Relaxed crystal structures

Y3Te2Se2 (C2/m), relaxed in r2SCAN+rVV10:
{"group": "C2/m", "cell": {"a": 13.653, "b": 4.125, "c": 7.355, "beta": 98.69}, "sites": [["Y", "2a", 0, 0, 0], ["Y", "4i", 0.2459, 0, 0.7544], ["Te", "4i", 0.1172, 0, 0.3807], ["Se", "4i", 0.3725, 0, 0.1104]]}

Y3Te2S2 (C2/m), relaxed in r2SCAN+rVV10:
{"group": "C2/m", "cell": {"a": 13.263, "b": 4.015, "c": 7.33, "beta": 98.07}, "sites": [["Y", "2a", 0, 0, 0], ["Y", "4i", 0.241, 0, 0.7612], ["Te", "4i", 0.1164, 0, 0.3809], ["S", "4i", 0.3704, 0, 0.0972]]}

Sc3Se2S2 (C2/m), relaxed in r2SCAN+rVV10:
{"group": "C2/m", "cell": {"a": 12.631, "b": 3.782, "c": 6.45, "beta": 103.37}, "sites": [["Sc", "2a", 0, 0, 0], ["Sc", "4i", 0.2492, 0, 0.7384], ["S", "4i", 0.1342, 0, 0.3606], ["Se", "4i", 0.3808, 0, 0.142]]}

Sc3Te2S2 (C2/m), relaxed in r2SCAN+rVV10:
{"group": "C2/m", "cell": {"a": 12.616, "b": 3.792, "c": 6.942, "beta": 98.24}, "sites": [["Sc", "2a", 0, 0, 0], ["Sc", "4i", 0.2418, 0, 0.7688], ["Te", "4i", 0.1189, 0, 0.3808], ["S", "4i", 0.3717, 0, 0.1]]}

Lu3Se2S2 (C2/m), relaxed in r2SCAN+rVV10:
{"group": "C2/m", "cell": {"a": 13.01, "b": 3.909, "c": 6.684, "beta": 103.26}, "sites": [["Lu", "2a", 0, 0, 0], ["Lu", "4i", 0.2476, 0, 0.739], ["S", "4i", 0.1344, 0, 0.3604], ["Se", "4i", 0.3809, 0, 0.141]]}
